Relaxed structures from a DFT study of Zr at the coincidence interface of Mo(110) with Al-terminated α-Al2O3(0001)

They can include metastable forms and reference structures, such as a clean host or a free molecule. Learned potentials proposed many of the starting structures, and made any amorphous part.

A periodic cell (Al32Mo69O48Zr), relaxed in r2SCAN with the first 27 atoms held:
150
Lattice="6.3667 5.1451 0 -5.4572 7.7176 0 0.1768 0.0924 24.0714" pbc="T T T"
O 5.239 6.445 20.442
O 1.099 3.025 20.467
O 3.167 4.872 20.519
O 0.704 5.77 20.513
O -1.648 6.896 20.548
O 0.429 8.667 20.546
O -2.083 9.647 20.523
O 0.149 11.355 20.457
O -1.373 4.248 20.568
O 2.981 7.551 20.59
O -4.165 8.044 20.561
O 2.474 10.257 20.609
Al -0.515 2.808 21.089
Al 4.003 3.462 21.083
Al -3.272 6.664 21.111
Al 1.34 7.282 21.09
Mo -1.256 5.036 23.339
Mo 3.264 7.663 23.337
Mo 2.335 2.534 23.378
Mo 1.412 5.126 23.393
Mo -4.881 7.73 23.399
Mo 2.358 10.253 23.37
Mo 4.191 5.142 23.454
Mo -2.11 7.685 23.47
Mo -0.348 10.283 23.501
Mo 0.545 7.733 23.584
Mo -0.367 2.527 23.663
Mo 1.308 1.154 1.512
Mo 3.085 3.738 1.48
Mo -2.376 3.754 1.491
Mo 0.39 3.77 1.542
Mo -3.249 6.312 1.476
Mo -0.542 6.299 1.525
Mo 2.197 6.325 1.496
Mo -1.457 8.909 1.541
Mo 1.312 8.892 1.535
Mo 0.395 11.463 1.487
Mo 4.893 6.291 1.566
Mo -0.534 2.462 3.743
Mo 2.191 2.456 3.75
Mo -1.448 5.032 3.744
Mo 1.288 5.029 3.738
Mo 4.013 5.026 3.737
Mo -5.074 7.601 3.747
Mo -2.354 7.601 3.746
Mo 0.38 7.603 3.747
Mo -0.538 10.18 3.743
Mo 2.197 10.181 3.739
Mo 3.102 7.613 3.757
Mo 1.273 1.174 5.967
Mo -2.352 3.743 5.97
Mo 0.378 3.745 5.971
Mo 3.112 3.755 5.973
Mo -3.263 6.318 5.97
Mo -0.535 6.322 5.964
Mo 2.193 6.321 5.966
Mo 4.914 6.311 5.969
Mo -1.447 8.894 5.969
Mo 1.28 8.896 5.981
Mo 0.377 11.457 5.963
Mo -0.548 2.459 8.202
Mo 2.224 2.458 8.19
Mo -1.434 5.034 8.184
Mo 1.293 5.042 8.175
Mo 4.005 5.028 8.17
Mo -5.124 7.608 8.184
Mo -2.363 7.609 8.181
Mo 0.386 7.628 8.174
Mo 3.116 7.596 8.202
Mo -0.546 10.18 8.195
Mo 2.197 10.181 8.187
Mo -3.256 6.346 10.343
Mo 1.211 1.102 10.357
Mo -2.385 3.803 10.448
Mo 0.497 3.779 10.352
Mo -0.521 6.349 10.371
Mo 2.215 6.296 10.358
Mo 1.244 8.83 10.378
Mo 0.404 11.434 10.35
Mo 3.126 3.7 10.466
Mo 4.895 6.31 10.487
Mo -1.431 8.916 10.486
Mo -1.323 5.087 12.328
Mo 2.166 1.976 12.376
Mo -0.457 2.683 12.364
Al 3.077 7.382 12.754
Zr 2.132 10.235 12.801
Al 1.69 4.614 13.12
Al 6.044 5.262 13.08
Al -0.852 8.495 13.273
O 1.954 8.505 13.732
O 0.022 4.363 13.948
O 2.341 6.091 13.924
O 1.7 11.857 13.884
O 0.494 1.649 13.961
O -2.39 5.575 13.988
O -0.239 7.003 14.032
O 4.433 7.593 13.954
O -2.546 8.443 14.011
O 2.529 3.266 14.051
O 4.642 5.002 14.086
O -0.148 9.974 14.133
Al 4.123 3.524 14.911
Al -3.206 6.918 14.915
Al 1.301 7.269 14.944
Al -0.542 2.883 15.058
Al 1.978 1.843 15.326
Al -0.845 5.658 15.266
Al 3.811 6.188 15.266
Al 0.906 10.081 15.655
O -1.371 4.089 16.14
O 0.752 5.932 16.15
O 2.747 7.515 16.147
O -4.061 7.973 16.146
O 0.912 3.064 16.199
O 3.211 4.679 16.167
O 5.319 6.648 16.208
O -1.84 6.918 16.205
O 0.486 8.46 16.223
O -1.906 9.851 16.189
O 2.548 10.458 16.152
O 0.018 11.458 16.269
Al 1.626 4.59 17.057
Al 6.183 5.273 17.086
Al -1.138 8.426 17.116
Al 3.433 9.059 17.053
Al -0.437 2.846 17.63
Al 4.09 3.503 17.581
Al -3.178 6.685 17.585
Al 1.361 7.323 17.58
O 0.423 1.434 18.349
O 0.218 4.397 18.349
O 4.77 5.042 18.346
O 2.48 3.376 18.359
O -2.344 5.296 18.387
O 2.228 5.953 18.362
O -0.262 7.21 18.388
O 4.297 7.896 18.375
O -2.521 8.23 18.375
O 2.04 8.87 18.371
O -0.507 9.784 18.357
O 1.583 11.724 18.374
Al 1.911 1.762 19.415
Al -0.794 5.642 19.423
Al 3.761 6.283 19.399
Al 1.003 10.104 19.434
Al 1.65 4.522 19.638
Al 6.164 5.147 19.653
Al -1.103 8.383 19.694
Al 3.473 9.049 19.683

A periodic cell (Al32Mo69O48Zr), relaxed in r2SCAN with the first 27 atoms held:
150
Lattice="6.3667 5.1451 0 -5.4572 7.7176 0 0.1768 0.0924 24.0714" pbc="T T T"
O 5.239 6.445 20.442
O 1.099 3.025 20.467
O 3.167 4.872 20.519
O 0.704 5.77 20.513
O -1.648 6.896 20.548
O 0.429 8.667 20.546
O -2.083 9.647 20.523
O 0.149 11.355 20.457
O -1.373 4.248 20.568
O 2.981 7.551 20.59
O -4.165 8.044 20.561
O 2.474 10.257 20.609
Al -0.515 2.808 21.089
Al 4.003 3.462 21.083
Al -3.272 6.664 21.111
Al 1.34 7.282 21.09
Mo -1.256 5.036 23.339
Mo 3.264 7.663 23.337
Mo 2.335 2.534 23.378
Mo 1.412 5.126 23.393
Mo -4.881 7.73 23.399
Mo 2.358 10.253 23.37
Mo 4.191 5.142 23.454
Mo -2.11 7.685 23.47
Mo -0.348 10.283 23.501
Mo 0.545 7.733 23.584
Mo -0.367 2.527 23.663
Mo 1.297 1.139 1.515
Mo -2.387 3.742 1.496
Mo 3.074 3.726 1.48
Mo 0.382 3.757 1.541
Mo -3.259 6.302 1.472
Mo -0.551 6.287 1.525
Mo 2.187 6.312 1.499
Mo -1.468 8.896 1.539
Mo 1.304 8.88 1.536
Mo 0.384 11.445 1.492
Mo 4.883 6.276 1.562
Mo -0.551 2.442 3.746
Mo -1.467 5.005 3.735
Mo 1.274 5.009 3.742
Mo 4.001 5.007 3.741
Mo -5.091 7.581 3.748
Mo 0.358 7.58 3.748
Mo 3.09 7.586 3.749
Mo -0.555 10.16 3.739
Mo 2.176 10.153 3.749
Mo 2.178 2.437 3.751
Mo -2.37 7.576 3.75
Mo 1.247 1.145 5.962
Mo -2.378 3.708 5.981
Mo 0.354 3.707 5.968
Mo 3.092 3.719 5.974
Mo -3.287 6.292 5.963
Mo -0.551 6.284 5.959
Mo 2.17 6.281 5.966
Mo 4.887 6.276 5.979
Mo -1.477 8.862 5.976
Mo 1.264 8.866 5.964
Mo 0.352 11.425 5.974
Mo -2.41 7.578 8.149
Mo -0.563 2.413 8.204
Mo 2.182 2.422 8.207
Mo -1.481 4.977 8.152
Mo 1.297 4.99 8.175
Mo 3.98 4.992 8.191
Mo -5.143 7.558 8.197
Mo 0.354 7.572 8.161
Mo 3.085 7.56 8.229
Mo -0.575 10.139 8.211
Mo 2.143 10.141 8.193
Mo -0.496 6.374 10.17
Mo 1.173 1.03 10.379
Mo -2.397 3.743 10.443
Mo 0.384 3.736 10.371
Mo -3.279 6.235 10.383
Mo 2.159 6.235 10.398
Mo 1.228 8.834 10.444
Mo 0.325 11.387 10.43
Mo 3.056 3.644 10.475
Mo 4.852 6.252 10.501
Mo -1.511 8.821 10.465
Mo -0.477 2.582 12.348
Mo 2.009 10.254 12.344
Mo 2.061 1.968 12.398
Zr -1.171 5.554 12.57
Al 3.018 7.722 12.848
Al 1.802 4.653 13.132
Al 6.085 5.123 13.152
Al -0.939 8.578 13.246
O 0.077 4.347 13.865
O 2.329 6.244 13.872
O -0.23 7.057 13.938
O 1.933 8.803 13.934
O 0.477 1.592 13.985
O 4.443 7.666 13.96
O -2.618 8.387 14.003
O 1.653 11.597 13.965
O 2.511 3.261 14.053
O 4.604 5.016 14.069
O -0.339 10 14.079
O -2.261 5.557 14.189
Al 4.104 3.528 14.939
Al 1.282 7.368 14.948
Al -3.242 6.843 14.954
Al -0.521 2.895 15.052
Al 3.805 6.226 15.248
Al 1.97 1.812 15.345
Al 1.042 10.12 15.307
Al -0.875 5.674 15.45
O 3.205 4.708 16.144
O 0.761 5.959 16.128
O -4.079 7.958 16.146
O 0.919 3.071 16.19
O -1.34 4.072 16.192
O 5.319 6.65 16.195
O -1.827 6.977 16.248
O 2.749 7.534 16.161
O 0.493 8.533 16.175
O -1.943 9.863 16.212
O 2.577 10.5 16.207
O 0.041 11.412 16.22
Al 1.642 4.598 17.06
Al 6.165 5.239 17.061
Al -1.104 8.477 17.107
Al 3.416 9.081 17.063
Al -0.442 2.843 17.623
Al 4.113 3.486 17.564
Al -3.184 6.697 17.601
Al 1.372 7.356 17.573
O 0.42 1.432 18.342
O 0.226 4.402 18.344
O 4.768 5.035 18.33
O 2.49 3.389 18.355
O -2.333 5.306 18.399
O 2.225 5.965 18.356
O -0.246 7.223 18.381
O 4.297 7.896 18.383
O -2.517 8.242 18.385
O 2.046 8.88 18.385
O -0.508 9.786 18.372
O 1.579 11.728 18.39
Al 1.913 1.763 19.404
Al -0.789 5.647 19.42
Al 3.762 6.286 19.389
Al 1.006 10.113 19.423
Al 1.652 4.523 19.634
Al 6.166 5.149 19.642
Al -1.103 8.386 19.686
Al 3.474 9.051 19.684

A periodic cell (Al32Mo69O48Zr), relaxed in r2SCAN with the first 27 atoms held:
150
Lattice="6.3667 5.1451 0 -5.4572 7.7176 0 0.1768 0.0924 24.0714" pbc="T T T"
O 5.239 6.445 20.442
O 1.099 3.025 20.467
O 3.167 4.872 20.519
O 0.704 5.77 20.513
O -1.648 6.896 20.548
O 0.429 8.667 20.546
O -2.083 9.647 20.523
O 0.149 11.355 20.457
O -1.373 4.248 20.568
O 2.981 7.551 20.59
O -4.165 8.044 20.561
O 2.474 10.257 20.609
Al -0.515 2.808 21.089
Al 4.003 3.462 21.083
Al -3.272 6.664 21.111
Al 1.34 7.282 21.09
Mo -1.256 5.036 23.339
Mo 3.264 7.663 23.337
Mo 2.335 2.534 23.378
Mo 1.412 5.126 23.393
Mo -4.881 7.73 23.399
Mo 2.358 10.253 23.37
Mo 4.191 5.142 23.454
Mo -2.11 7.685 23.47
Mo -0.348 10.283 23.501
Mo 0.545 7.733 23.584
Mo -0.367 2.527 23.663
Mo 1.326 1.171 1.516
Mo -2.356 3.77 1.494
Mo 0.41 3.787 1.534
Mo 3.104 3.755 1.48
Mo -3.232 6.327 1.472
Mo -0.524 6.316 1.526
Mo 2.216 6.341 1.495
Mo -1.44 8.925 1.538
Mo 1.332 8.908 1.531
Mo 0.412 11.476 1.486
Mo 4.912 6.306 1.567
Mo -0.501 2.484 3.749
Mo 2.228 2.486 3.747
Mo -1.415 5.055 3.736
Mo 1.323 5.054 3.739
Mo 4.048 5.054 3.734
Mo -5.034 7.628 3.741
Mo 0.414 7.63 3.745
Mo -0.498 10.211 3.741
Mo 2.232 10.209 3.737
Mo -2.315 7.629 3.751
Mo 3.138 7.638 3.753
Mo 1.332 1.219 5.957
Mo -2.301 3.793 5.965
Mo 0.43 3.797 5.969
Mo 3.166 3.792 5.976
Mo -3.201 6.365 5.971
Mo -0.466 6.369 5.962
Mo 2.257 6.358 5.964
Mo 4.979 6.358 5.963
Mo -1.392 8.933 5.961
Mo 1.34 8.932 5.975
Mo 0.433 11.498 5.97
Mo -0.486 2.518 8.163
Mo 2.286 2.519 8.17
Mo -1.368 5.102 8.194
Mo 1.353 5.098 8.188
Mo 4.073 5.068 8.193
Mo 3.18 7.648 8.199
Mo -5.034 7.658 8.187
Mo -2.263 7.665 8.153
Mo 0.464 7.675 8.157
Mo -0.44 10.229 8.189
Mo 2.266 10.234 8.191
Mo 1.291 1.224 10.271
Mo -2.263 3.832 10.38
Mo 0.535 3.833 10.392
Mo 3.249 3.823 10.37
Mo 2.29 6.348 10.37
Mo -0.421 6.435 10.38
Mo -3.154 6.481 10.412
Mo -1.314 9.015 10.381
Mo 0.472 11.531 10.431
Mo 4.991 6.366 10.489
Mo 1.431 8.995 10.476
Mo -0.461 2.682 12.337
Mo -1.31 5.153 12.376
Mo 2.493 10.466 12.412
Zr -3.017 9.497 12.691
Al 2.993 7.676 12.804
Al -0.091 8.562 13.011
Al 1.645 4.762 13.057
Al 6.057 5.104 13.142
O 1.708 8.725 13.804
O 0.455 1.598 13.9
O 2.525 3.409 13.883
O 0.027 4.378 13.937
O 2.328 6.236 13.879
O -0.216 7.002 13.947
O 4.398 7.673 13.947
O 1.593 11.551 13.987
O 4.619 5.023 14.097
O -2.343 5.541 14.06
O -0.475 9.958 14.062
O -2.755 8.299 14.224
Al 4.04 3.534 14.92
Al -0.55 2.891 15.038
Al -3.281 6.747 15.009
Al 1.264 7.3 14.988
Al 3.788 6.216 15.23
Al -0.86 5.674 15.272
Al 0.947 10.109 15.302
Al 1.908 1.662 15.54
O 3.172 4.695 16.135
O 0.737 5.938 16.141
O 2.734 7.528 16.144
O 0.911 3.033 16.173
O -1.357 4.075 16.162
O 5.309 6.634 16.185
O -4.139 7.847 16.246
O 0.469 8.513 16.174
O -1.988 9.846 16.234
O 2.529 10.435 16.162
O -0.016 11.382 16.226
O -1.85 6.894 16.251
Al 3.411 9.072 17.044
Al 1.616 4.594 17.055
Al 6.097 5.202 17.089
Al -1.12 8.421 17.092
Al -0.463 2.835 17.618
Al 4.082 3.449 17.569
Al -3.206 6.678 17.621
Al 1.36 7.347 17.584
O 0.4 1.421 18.345
O 0.213 4.387 18.341
O 4.74 5.012 18.339
O 2.467 3.375 18.355
O -2.352 5.288 18.402
O 2.217 5.956 18.357
O -0.258 7.209 18.384
O 4.283 7.883 18.376
O -2.531 8.226 18.383
O 2.037 8.867 18.381
O -0.523 9.762 18.373
O 1.554 11.693 18.407
Al 1.904 1.757 19.41
Al -0.795 5.641 19.416
Al 3.754 6.283 19.394
Al 0.999 10.106 19.422
Al 1.648 4.521 19.633
Al 6.163 5.143 19.652
Al -1.104 8.386 19.683
Al 3.47 9.049 19.68

A periodic cell (Al32Mo70O48Zr), relaxed in r2SCAN with the first 27 atoms held:
151
Lattice="6.3667 5.1451 0 -5.4572 7.7176 0 0.1768 0.0924 24.0714" pbc="T T T"
O 5.239 6.445 20.442
O 1.099 3.025 20.467
O 3.167 4.872 20.519
O 0.704 5.77 20.513
O -1.648 6.896 20.548
O 0.429 8.667 20.546
O -2.083 9.647 20.523
O 0.149 11.355 20.457
O -1.373 4.248 20.568
O 2.981 7.551 20.59
O -4.165 8.044 20.561
O 2.474 10.257 20.609
Al -0.515 2.808 21.089
Al 4.003 3.462 21.083
Al -3.272 6.664 21.111
Al 1.34 7.282 21.09
Mo -1.256 5.036 23.339
Mo 3.264 7.663 23.337
Mo 2.335 2.534 23.378
Mo 1.412 5.126 23.393
Mo -4.881 7.73 23.399
Mo 2.358 10.253 23.37
Mo 4.191 5.142 23.454
Mo -2.11 7.685 23.47
Mo -0.348 10.283 23.501
Mo 0.545 7.733 23.584
Mo -0.367 2.527 23.663
Mo 1.304 1.157 1.508
Mo 3.08 3.741 1.473
Mo -2.38 3.757 1.486
Mo 0.386 3.771 1.533
Mo -3.254 6.315 1.468
Mo -0.547 6.302 1.52
Mo 2.192 6.326 1.492
Mo -1.461 8.91 1.536
Mo 1.31 8.896 1.529
Mo 0.391 11.464 1.483
Mo 4.887 6.293 1.562
Mo -0.547 2.463 3.732
Mo 2.183 2.462 3.739
Mo -1.461 5.032 3.724
Mo 1.275 5.035 3.729
Mo 4.003 5.03 3.727
Mo -5.082 7.602 3.736
Mo -2.36 7.605 3.738
Mo 0.368 7.605 3.738
Mo 3.088 7.616 3.745
Mo -0.545 10.184 3.731
Mo 2.188 10.182 3.731
Mo 1.264 1.179 5.939
Mo 2.181 6.326 5.948
Mo 4.897 6.323 5.949
Mo 0.372 11.456 5.949
Mo -2.369 3.754 5.957
Mo 0.351 3.766 5.951
Mo 3.097 3.761 5.951
Mo -3.265 6.321 5.956
Mo -0.543 6.337 5.952
Mo -1.458 8.893 5.952
Mo 1.265 8.896 5.971
Mo 2.181 2.462 8.12
Mo 4.003 5.042 8.128
Mo -5.114 7.604 8.14
Mo -0.571 2.464 8.158
Mo -1.466 5.051 8.187
Mo 1.249 5.07 8.157
Mo -2.361 7.619 8.177
Mo 0.372 7.625 8.162
Mo 3.075 7.603 8.206
Mo -0.546 10.177 8.18
Mo 2.181 10.168 8.189
Mo 2.987 3.716 10.247
Mo 1.18 1.165 10.303
Mo 0.388 3.776 10.336
Mo 0.477 11.545 10.305
Mo -2.365 3.753 10.377
Mo 2.178 6.304 10.37
Mo -3.226 6.405 10.432
Mo -0.519 6.376 10.404
Mo -1.424 8.903 10.41
Mo 4.864 6.294 10.475
Mo 1.289 8.945 10.502
Mo -0.512 2.649 12.347
Mo 2.081 1.916 12.402
Mo -1.408 5.045 12.367
Mo 2.381 10.36 12.437
Zr -1.056 11.097 12.461
Al 2.951 7.715 12.836
Al 1.615 4.735 13.051
Al 6.303 5.221 13.127
Al -1.004 8.333 13.24
O 2.598 3.398 13.925
O 0.023 4.369 13.941
O 2.326 6.231 13.879
O 0.513 1.632 13.989
O 4.707 4.921 14.015
O -0.219 7.001 14.045
O 4.415 7.611 13.96
O -2.669 8.354 14.033
O 1.883 8.813 13.975
O 1.627 11.565 14.014
O -2.306 5.568 14.075
O -0.461 9.92 14.116
Al -3.236 6.779 14.992
Al 1.282 7.359 14.979
Al -0.539 2.906 15.056
Al 4.052 3.519 15.12
Al 3.791 6.244 15.218
Al -0.829 5.672 15.292
Al 1.05 10.078 15.291
Al 1.929 1.737 15.395
O 3.202 4.74 16.14
O 0.932 3.062 16.173
O -1.344 4.079 16.175
O 0.765 5.956 16.156
O 5.323 6.621 16.164
O -1.827 6.934 16.233
O 2.754 7.532 16.169
O -4.095 7.913 16.167
O 0.485 8.537 16.199
O -1.986 9.85 16.233
O 2.577 10.481 16.203
O 0.026 11.374 16.252
Al 1.633 4.609 17.065
Al 6.155 5.226 17.079
Al -1.108 8.432 17.11
Al 3.428 9.076 17.063
Al -0.441 2.85 17.627
Al -3.182 6.676 17.61
Al 1.371 7.346 17.581
Al 4.129 3.464 17.664
O 0.418 1.431 18.334
O 0.229 4.395 18.346
O 4.766 5.032 18.34
O 2.487 3.388 18.358
O -2.333 5.295 18.405
O 2.229 5.96 18.365
O -0.25 7.214 18.386
O 4.301 7.888 18.379
O -2.521 8.23 18.381
O 2.049 8.873 18.388
O -0.508 9.761 18.389
O 1.573 11.72 18.393
Al 1.907 1.754 19.416
Al -0.79 5.644 19.425
Al 3.757 6.29 19.402
Al 1.013 10.101 19.439
Al 1.65 4.524 19.642
Al 6.167 5.146 19.655
Al -1.103 8.381 19.694
Al 3.475 9.05 19.687

A periodic cell (Al32Mo69O48Zr), relaxed in r2SCAN with the first 27 atoms held:
150
Lattice="6.3667 5.1451 0 -5.4572 7.7176 0 0.1768 0.0924 24.0714" pbc="T T T"
O 5.239 6.445 20.442
O 1.099 3.025 20.467
O 3.167 4.872 20.519
O 0.704 5.77 20.513
O -1.648 6.896 20.548
O 0.429 8.667 20.546
O -2.083 9.647 20.523
O 0.149 11.355 20.457
O -1.373 4.248 20.568
O 2.981 7.551 20.59
O -4.165 8.044 20.561
O 2.474 10.257 20.609
Al -0.515 2.808 21.089
Al 4.003 3.462 21.083
Al -3.272 6.664 21.111
Al 1.34 7.282 21.09
Mo -1.256 5.036 23.339
Mo 3.264 7.663 23.337
Mo 2.335 2.534 23.378
Mo 1.412 5.126 23.393
Mo -4.881 7.73 23.399
Mo 2.358 10.253 23.37
Mo 4.191 5.142 23.454
Mo -2.11 7.685 23.47
Mo -0.348 10.283 23.501
Mo 0.545 7.733 23.584
Mo -0.367 2.527 23.663
Mo 1.315 1.163 1.513
Mo 3.09 3.749 1.48
Mo -2.369 3.766 1.493
Mo 0.396 3.778 1.539
Mo -3.243 6.322 1.475
Mo -0.534 6.312 1.526
Mo 2.203 6.334 1.499
Mo -1.452 8.922 1.54
Mo 1.322 8.9 1.534
Mo 0.401 11.469 1.487
Mo 4.898 6.299 1.567
Mo -0.522 2.48 3.745
Mo -1.438 5.045 3.74
Mo 1.298 5.046 3.74
Mo 4.03 5.044 3.737
Mo -5.061 7.621 3.748
Mo 0.388 7.622 3.748
Mo -0.522 10.199 3.74
Mo 2.208 10.2 3.743
Mo 2.208 2.48 3.755
Mo -2.337 7.618 3.753
Mo 3.113 7.628 3.759
Mo 1.295 1.198 5.955
Mo -2.332 3.781 5.968
Mo 0.393 3.778 5.976
Mo 3.126 3.78 5.973
Mo -3.24 6.348 5.963
Mo 2.225 6.349 5.959
Mo 4.936 6.346 5.971
Mo -0.5 6.354 5.975
Mo -1.43 8.924 5.97
Mo 1.3 8.921 5.982
Mo 0.398 11.485 5.973
Mo -0.508 2.504 8.16
Mo 2.25 2.502 8.179
Mo -1.428 5.086 8.184
Mo 1.319 5.079 8.212
Mo 4.041 5.071 8.188
Mo -5.079 7.625 8.168
Mo 3.125 7.64 8.207
Mo -2.332 7.652 8.175
Mo 0.413 7.658 8.164
Mo -0.5 10.21 8.214
Mo 2.219 10.213 8.206
Mo 1.222 1.179 10.324
Mo 0.503 3.867 10.345
Mo -2.289 3.816 10.388
Mo 4.881 6.262 10.384
Mo -3.222 6.442 10.418
Mo 2.24 6.354 10.363
Mo -0.483 6.464 10.378
Mo -1.388 8.97 10.425
Mo 0.432 11.475 10.415
Mo 3.153 3.716 10.481
Mo 1.371 8.956 10.497
Mo 2.24 1.964 12.36
Zr -0.524 2.642 12.439
Mo -1.352 5.254 12.37
Mo 2.445 10.372 12.437
Al 2.914 7.69 12.874
Al 1.676 4.641 13.151
Al 6.076 5.062 13.184
Al -0.924 8.463 13.293
O -0.013 4.318 13.921
O 2.281 6.199 13.864
O 1.877 8.776 13.944
O 0.458 1.554 13.992
O 2.454 3.255 14.045
O -0.247 6.976 13.984
O 4.372 7.599 13.993
O -2.631 8.358 13.989
O 1.634 11.554 13.978
O 4.584 4.979 14.073
O -2.33 5.55 14.086
O -0.405 9.944 14.092
Al 4.066 3.485 14.934
Al -3.246 6.816 14.966
Al 1.252 7.331 14.973
Al -0.578 2.859 15.112
Al 1.928 1.784 15.33
Al -0.867 5.649 15.307
Al 3.773 6.186 15.254
Al 1.015 10.08 15.275
O 3.178 4.674 16.145
O 0.739 5.925 16.133
O -4.095 7.929 16.146
O 0.886 3.04 16.204
O -1.375 4.072 16.18
O 5.288 6.612 16.209
O -1.837 6.929 16.222
O 2.727 7.502 16.17
O 0.475 8.509 16.187
O -1.985 9.835 16.21
O 2.557 10.475 16.188
O 0.017 11.38 16.214
Al 1.613 4.58 17.057
Al 6.149 5.203 17.059
Al -1.127 8.445 17.091
Al 3.4 9.069 17.052
Al 4.094 3.464 17.557
Al -3.189 6.674 17.59
Al 1.357 7.339 17.576
Al -0.449 2.828 17.651
O 0.412 1.412 18.349
O 4.757 5.015 18.332
O 2.476 3.374 18.358
O 0.213 4.388 18.353
O -2.345 5.293 18.404
O 2.216 5.95 18.361
O -0.258 7.207 18.385
O 4.286 7.883 18.387
O -2.526 8.223 18.38
O 2.037 8.867 18.385
O -0.522 9.769 18.371
O 1.572 11.711 18.385
Al 1.912 1.758 19.399
Al -0.795 5.644 19.416
Al 3.759 6.279 19.386
Al 1 10.109 19.414
Al 1.651 4.522 19.631
Al 6.166 5.147 19.638
Al -1.103 8.384 19.677
Al 3.471 9.049 19.68

A periodic cell (Al32Mo70O48Zr), relaxed in r2SCAN with the first 27 atoms held:
151
Lattice="6.3667 5.1451 0 -5.4572 7.7176 0 0.1768 0.0924 24.0714" pbc="T T T"
O 5.239 6.445 20.442
O 1.099 3.025 20.467
O 3.167 4.872 20.519
O 0.704 5.77 20.513
O -1.648 6.896 20.548
O 0.429 8.667 20.546
O -2.083 9.647 20.523
O 0.149 11.355 20.457
O -1.373 4.248 20.568
O 2.981 7.551 20.59
O -4.165 8.044 20.561
O 2.474 10.257 20.609
Al -0.515 2.808 21.089
Al 4.003 3.462 21.083
Al -3.272 6.664 21.111
Al 1.34 7.282 21.09
Mo -1.256 5.036 23.339
Mo 3.264 7.663 23.337
Mo 2.335 2.534 23.378
Mo 1.412 5.126 23.393
Mo -4.881 7.73 23.399
Mo 2.358 10.253 23.37
Mo 4.191 5.142 23.454
Mo -2.11 7.685 23.47
Mo -0.348 10.283 23.501
Mo 0.545 7.733 23.584
Mo -0.367 2.527 23.663
Mo 1.318 1.106 1.507
Mo -2.367 3.703 1.49
Mo 0.405 3.717 1.539
Mo 3.096 3.689 1.476
Mo -0.531 6.247 1.517
Mo -3.24 6.264 1.465
Mo 2.207 6.276 1.489
Mo 1.326 8.841 1.533
Mo -1.446 8.858 1.537
Mo 0.408 11.413 1.487
Mo 4.908 6.236 1.558
Mo -0.497 2.359 3.737
Mo 2.226 2.359 3.74
Mo -1.416 4.931 3.723
Mo 1.324 4.93 3.731
Mo 4.049 4.927 3.729
Mo -5.04 7.501 3.737
Mo -2.318 7.5 3.738
Mo 0.409 7.503 3.737
Mo 3.135 7.508 3.745
Mo -0.504 10.08 3.734
Mo 2.229 10.081 3.731
Mo -0.476 6.172 5.948
Mo 2.243 6.16 5.947
Mo -2.303 3.587 5.952
Mo 0.427 3.593 5.954
Mo 3.167 3.596 5.962
Mo -3.21 6.165 5.953
Mo 4.969 6.155 5.955
Mo -4.126 8.736 5.953
Mo -1.403 8.748 5.957
Mo 1.325 8.74 5.965
Mo 0.434 11.309 5.958
Mo 0.444 7.412 8.138
Mo -0.465 2.248 8.17
Mo 2.267 2.272 8.194
Mo -1.361 4.833 8.154
Mo 1.369 4.832 8.164
Mo 4.072 4.824 8.152
Mo -5.028 7.414 8.179
Mo -2.279 7.404 8.154
Mo 3.166 7.397 8.159
Mo -0.473 9.982 8.201
Mo 2.252 9.972 8.166
Mo -2.29 3.478 10.309
Mo -3.143 6.104 10.309
Mo 2.227 6.056 10.334
Mo 0.468 3.508 10.384
Mo 4.97 6.02 10.427
Mo -0.424 6.054 10.361
Mo -4.094 8.605 10.38
Mo -1.307 8.729 10.36
Mo 1.384 8.66 10.447
Mo 0.485 11.209 10.412
Mo 3.162 3.508 10.488
Mo -0.443 2.164 12.323
Mo 2.143 2.061 12.447
Mo -1.381 4.589 12.418
Mo 2.502 10.149 12.466
Zr -1.973 7.309 12.615
Al 3.138 7.345 12.57
Al 0.128 8.999 12.897
Al 0.171 11.983 12.993
Al 1.61 4.799 13.111
O -0.228 7.428 13.825
O 2.273 6.357 13.886
O 4.421 7.757 13.864
O -0.436 10.344 13.939
O 1.667 11.588 13.932
O 2.451 3.461 14.01
O 0.01 4.61 14.033
O -2.263 5.717 14.038
O 1.681 9.026 14.031
O 0.515 1.888 14.065
O 4.566 5.133 14.084
O -2.801 8.443 14.096
Al -0.537 3.014 15.028
Al 3.949 3.657 14.993
Al -3.352 6.875 15.049
Al 1.235 7.487 14.958
Al 3.766 6.329 15.259
Al 0.969 10.23 15.348
Al 1.861 1.867 15.374
Al -0.878 5.712 15.356
O 0.715 6.088 16.133
O 2.71 7.638 16.141
O 0.878 3.168 16.242
O -1.41 4.158 16.151
O 3.148 4.824 16.166
O 5.282 6.743 16.194
O -1.862 7.006 16.212
O -4.143 8.007 16.206
O 0.425 8.645 16.186
O -2.004 9.939 16.183
O 2.543 10.569 16.208
O -0.031 11.49 16.23
Al 1.594 4.685 17.075
Al 6.104 5.311 17.074
Al -1.159 8.521 17.082
Al 3.397 9.141 17.073
Al -0.456 2.885 17.625
Al 4.085 3.52 17.6
Al -3.212 6.733 17.631
Al 1.332 7.408 17.575
O 4.741 5.07 18.341
O 0.393 1.467 18.353
O 2.467 3.426 18.361
O 0.199 4.447 18.352
O -2.355 5.338 18.403
O 2.2 6.017 18.358
O -0.278 7.256 18.379
O 4.28 7.933 18.379
O -2.539 8.273 18.377
O 2.027 8.915 18.383
O -0.538 9.815 18.373
O 1.549 11.744 18.399
Al 1.901 1.773 19.412
Al -0.799 5.661 19.425
Al 3.75 6.304 19.396
Al 0.996 10.122 19.426
Al 1.644 4.529 19.644
Al 6.16 5.153 19.652
Al -1.106 8.393 19.684
Al 3.47 9.058 19.691
